Relaxed structures from a DFT study of NH2 adsorbed on Ru(0001) precovered with 2.0 CH2CHCHCH2 per nm²

They can include metastable forms and reference structures, such as a clean host or a free molecule. Learned potentials proposed many of the starting structures, and made any amorphous part.

A slab (C8H14NRu64), relaxed in rev-vdW-DF2 with the first 32 atoms held:
87
Lattice="10.8425 0 0 -5.4212 9.3898 0 0 0 22.5" pbc="T T F"
Ru 0 1.565 6
Ru 2.711 1.565 6
Ru 5.421 1.565 6
Ru 8.132 1.565 6
Ru -1.355 3.912 6
Ru 1.355 3.912 6
Ru 4.066 3.912 6
Ru 6.777 3.912 6
Ru -2.711 6.26 6
Ru 0 6.26 6
Ru 2.711 6.26 6
Ru 5.421 6.26 6
Ru -4.066 8.607 6
Ru -1.355 8.607 6
Ru 1.355 8.607 6
Ru 4.066 8.607 6
Ru 1.355 0.783 8.138
Ru 4.066 0.783 8.138
Ru 6.777 0.783 8.138
Ru 9.487 0.783 8.138
Ru 0 3.13 8.138
Ru 2.711 3.13 8.138
Ru 5.421 3.13 8.138
Ru 8.132 3.13 8.138
Ru -1.355 5.477 8.138
Ru 1.355 5.477 8.138
Ru 4.066 5.477 8.138
Ru 6.777 5.477 8.138
Ru -2.711 7.825 8.138
Ru 0 7.825 8.138
Ru 2.711 7.825 8.138
Ru 5.421 7.825 8.138
Ru 1.359 3.918 10.23
Ru 4.073 8.616 10.23
Ru 0.006 1.567 10.284
Ru 2.708 1.559 10.266
Ru 5.431 1.554 10.274
Ru 8.128 1.557 10.286
Ru -1.356 3.898 10.259
Ru 4.075 3.906 10.275
Ru 6.778 3.905 10.264
Ru -2.703 6.244 10.273
Ru -0.009 6.253 10.28
Ru 2.717 6.268 10.265
Ru 5.42 6.259 10.271
Ru -4.077 8.606 10.278
Ru -1.345 8.606 10.258
Ru 1.352 8.59 10.259
Ru 9.5 0.78 12.33
Ru 8.113 3.131 12.317
Ru 2.727 3.177 12.306
Ru 5.398 3.158 12.315
Ru 1.364 5.483 12.325
Ru 4.085 5.465 12.316
Ru 6.726 5.469 12.311
Ru -2.741 7.785 12.281
Ru -0.016 7.824 12.317
Ru 5.423 7.798 12.335
Ru 1.403 0.768 12.371
Ru 3.995 0.775 12.362
Ru 6.729 0.81 12.433
Ru -0.007 3.135 12.394
Ru -1.404 5.499 12.444
Ru 2.709 7.822 12.394
N 2.708 0.681 14.057
C 1.058 4.013 14.161
C 3.798 8.704 14.153
H 9.407 0.43 14.302
H 1.239 5.124 14.315
C -0.28 3.55 14.489
C -1.417 4.471 14.485
C 2.459 8.252 14.488
C 1.318 9.168 14.48
C 6.816 1.204 14.58
H 1.902 3.469 14.618
C -1.328 5.897 14.592
H 4.637 8.143 14.603
H -2.725 9.223 14.634
H 2.74 1.486 14.69
H 8.457 4.015 14.742
H 0.353 8.705 14.737
H 5.926 1.729 14.939
H 7.758 1.655 14.908
H -0.383 6.339 14.924
H -2.216 6.417 14.961
H -0.386 2.623 15.062
H 2.353 7.327 15.065

A slab (C8H14NRu64), relaxed in rev-vdW-DF2 with the first 32 atoms held:
87
Lattice="10.8425 0 0 -5.4212 9.3898 0 0 0 22.5" pbc="T T F"
Ru 0 1.565 6
Ru 2.711 1.565 6
Ru 5.421 1.565 6
Ru 8.132 1.565 6
Ru -1.355 3.912 6
Ru 1.355 3.912 6
Ru 4.066 3.912 6
Ru 6.777 3.912 6
Ru -2.711 6.26 6
Ru 0 6.26 6
Ru 2.711 6.26 6
Ru 5.421 6.26 6
Ru -4.066 8.607 6
Ru -1.355 8.607 6
Ru 1.355 8.607 6
Ru 4.066 8.607 6
Ru 1.355 0.783 8.138
Ru 4.066 0.783 8.138
Ru 6.777 0.783 8.138
Ru 9.487 0.783 8.138
Ru 0 3.13 8.138
Ru 2.711 3.13 8.138
Ru 5.421 3.13 8.138
Ru 8.132 3.13 8.138
Ru -1.355 5.477 8.138
Ru 1.355 5.477 8.138
Ru 4.066 5.477 8.138
Ru 6.777 5.477 8.138
Ru -2.711 7.825 8.138
Ru 0 7.825 8.138
Ru 2.711 7.825 8.138
Ru 5.421 7.825 8.138
Ru 0.01 1.57 10.26
Ru 2.708 1.565 10.271
Ru 5.441 1.563 10.27
Ru 8.141 1.558 10.261
Ru -1.333 3.912 10.254
Ru 1.371 3.92 10.278
Ru 4.072 3.905 10.264
Ru 6.778 3.916 10.259
Ru -2.695 6.249 10.268
Ru 0.008 6.263 10.277
Ru 2.699 6.256 10.258
Ru 5.44 6.26 10.273
Ru -4.058 8.603 10.271
Ru -1.341 8.59 10.274
Ru 1.357 8.603 10.274
Ru 4.073 8.611 10.273
Ru 4.135 0.802 12.289
Ru 6.758 0.756 12.321
Ru 0.024 3.132 12.322
Ru 5.436 3.099 12.306
Ru 1.326 5.487 12.344
Ru 6.815 5.479 12.341
Ru 0.008 7.824 12.334
Ru 5.393 7.798 12.329
Ru 1.387 0.726 12.358
Ru 9.502 0.778 12.38
Ru 2.726 3.104 12.383
Ru 8.11 3.125 12.364
Ru -1.353 5.511 12.351
Ru 4.099 5.463 12.366
Ru 2.711 7.841 12.35
Ru -2.714 7.876 12.385
N -3.281 9.068 14.049
C -2.613 4.653 14.161
C 3.964 6.963 14.166
C -1.382 2.449 14.292
H -0.413 3.034 14.332
C 2.759 4.743 14.318
H -1.651 5.213 14.378
H 1.781 5.303 14.379
H 2.991 7.504 14.382
C 9.558 1.028 14.54
C 8.27 3.227 14.488
C 2.705 3.318 14.548
C 3.946 5.535 14.489
H 2.882 0.108 14.612
H 7.395 5.213 14.628
H 4.787 7.529 14.64
H -3.949 8.632 14.693
H 8.68 0.568 15.011
H -0.332 0.683 14.953
H 7.44 2.78 15.043
H 1.776 2.921 14.967
H 3.605 2.874 14.993
H 4.783 5.103 15.047

A slab (C8H14NRu64), relaxed in rev-vdW-DF2 with the first 32 atoms held:
87
Lattice="10.8425 0 0 -5.4212 9.3898 0 0 0 22.5" pbc="T T F"
Ru 0 1.565 6
Ru 2.711 1.565 6
Ru 5.421 1.565 6
Ru 8.132 1.565 6
Ru -1.355 3.912 6
Ru 1.355 3.912 6
Ru 4.066 3.912 6
Ru 6.777 3.912 6
Ru -2.711 6.26 6
Ru 0 6.26 6
Ru 2.711 6.26 6
Ru 5.421 6.26 6
Ru -4.066 8.607 6
Ru -1.355 8.607 6
Ru 1.355 8.607 6
Ru 4.066 8.607 6
Ru 1.355 0.783 8.138
Ru 4.066 0.783 8.138
Ru 6.777 0.783 8.138
Ru 9.487 0.783 8.138
Ru 0 3.13 8.138
Ru 2.711 3.13 8.138
Ru 5.421 3.13 8.138
Ru 8.132 3.13 8.138
Ru -1.355 5.477 8.138
Ru 1.355 5.477 8.138
Ru 4.066 5.477 8.138
Ru 6.777 5.477 8.138
Ru -2.711 7.825 8.138
Ru 0 7.825 8.138
Ru 2.711 7.825 8.138
Ru 5.421 7.825 8.138
Ru -1.357 3.903 10.235
Ru 4.083 8.621 10.23
Ru 8.125 1.547 10.291
Ru 0.001 1.57 10.277
Ru 2.707 1.553 10.259
Ru 5.431 1.562 10.288
Ru 1.342 3.91 10.27
Ru 4.077 3.91 10.267
Ru 6.777 3.916 10.267
Ru -2.7 6.253 10.252
Ru -0.004 6.261 10.272
Ru 2.707 6.259 10.269
Ru 5.429 6.26 10.271
Ru -4.076 8.605 10.271
Ru -1.341 8.609 10.28
Ru 1.352 8.592 10.255
Ru 9.507 0.781 12.341
Ru 0.011 3.139 12.325
Ru 5.395 3.144 12.316
Ru 8.144 3.123 12.316
Ru 2.709 3.192 12.296
Ru 1.363 5.463 12.314
Ru 4.035 5.465 12.304
Ru -2.724 7.798 12.285
Ru -0.018 7.822 12.341
Ru 5.402 7.835 12.318
Ru 1.392 0.79 12.381
Ru 3.986 0.8 12.363
Ru 6.726 0.809 12.425
Ru -1.353 5.47 12.418
Ru 6.715 5.489 12.446
Ru 2.715 7.815 12.387
N 2.707 0.761 14.063
C -1.592 4.159 14.206
C 3.745 8.668 14.19
H 8.401 3.422 14.32
H 9.311 0.39 14.354
C 1.233 8.994 14.403
C -1.934 5.532 14.511
C -3.326 5.986 14.504
C 2.419 8.143 14.471
C 6.65 1.028 14.586
C 6.366 5.136 14.578
H 4.597 8.128 14.641
H 0.276 8.463 14.591
H 2.684 1.599 14.652
H -0.68 3.747 14.664
H -2.705 9.33 14.676
H -3.469 7.038 14.787
H 5.716 1.485 14.924
H 6.494 4.092 14.884
H 5.436 5.58 14.944
H 7.55 1.483 15.011
H 2.33 7.197 15.016
H -1.218 6.134 15.08

A slab (C8H14NRu64), relaxed in rev-vdW-DF2 with the first 32 atoms held:
87
Lattice="10.8425 0 0 -5.4212 9.3898 0 0 0 22.5" pbc="T T F"
Ru 0 1.565 6
Ru 2.711 1.565 6
Ru 5.421 1.565 6
Ru 8.132 1.565 6
Ru -1.355 3.912 6
Ru 1.355 3.912 6
Ru 4.066 3.912 6
Ru 6.777 3.912 6
Ru -2.711 6.26 6
Ru 0 6.26 6
Ru 2.711 6.26 6
Ru 5.421 6.26 6
Ru -4.066 8.607 6
Ru -1.355 8.607 6
Ru 1.355 8.607 6
Ru 4.066 8.607 6
Ru 1.355 0.783 8.138
Ru 4.066 0.783 8.138
Ru 6.777 0.783 8.138
Ru 9.487 0.783 8.138
Ru 0 3.13 8.138
Ru 2.711 3.13 8.138
Ru 5.421 3.13 8.138
Ru 8.132 3.13 8.138
Ru -1.355 5.477 8.138
Ru 1.355 5.477 8.138
Ru 4.066 5.477 8.138
Ru 6.777 5.477 8.138
Ru -2.711 7.825 8.138
Ru 0 7.825 8.138
Ru 2.711 7.825 8.138
Ru 5.421 7.825 8.138
Ru -1.358 8.611 10.249
Ru 0.017 1.543 10.259
Ru 2.701 1.565 10.28
Ru 5.429 1.561 10.258
Ru 8.137 1.561 10.277
Ru -1.357 3.91 10.279
Ru 1.363 3.912 10.262
Ru 4.066 3.905 10.278
Ru 6.784 3.9 10.271
Ru 0.005 6.247 10.262
Ru 2.716 6.246 10.265
Ru -2.699 6.267 10.268
Ru 5.42 6.267 10.27
Ru -4.064 8.609 10.281
Ru 1.355 8.611 10.266
Ru 4.083 8.603 10.277
Ru 1.368 0.746 12.343
Ru 4.064 0.802 12.317
Ru 9.472 0.779 12.348
Ru 5.451 3.155 12.311
Ru 6.799 5.435 12.297
Ru -1.373 5.5 12.342
Ru 1.377 5.503 12.309
Ru -2.719 7.796 12.348
Ru 2.695 7.831 12.286
Ru 6.772 0.802 12.39
Ru -0.009 3.149 12.376
Ru 2.732 3.15 12.38
Ru 8.126 3.139 12.353
Ru 4.091 5.52 12.391
Ru 0.012 7.795 12.376
Ru 5.409 7.782 12.391
N 4.718 6.672 14.065
C -1.202 2.32 14.162
C -1.347 7.188 14.182
H 4.346 0.506 14.328
C 1.321 2.373 14.325
C -0.075 9.365 14.297
H 1.321 1.247 14.386
H 9.648 1.205 14.374
H -2.314 7.746 14.386
C 6.513 0.786 14.55
C 0.042 3.009 14.496
C -0.136 7.943 14.5
H 8.729 2.769 14.602
C 2.583 3.035 14.553
H -1.413 6.19 14.654
H 5.43 6.238 14.662
H 4.01 7.1 14.669
H 6.329 1.799 14.923
H 7.353 0.28 15.044
H 3.389 2.432 14.978
H 0 3.956 15.044
H 2.529 4.043 14.981
H 0.663 7.461 15.072
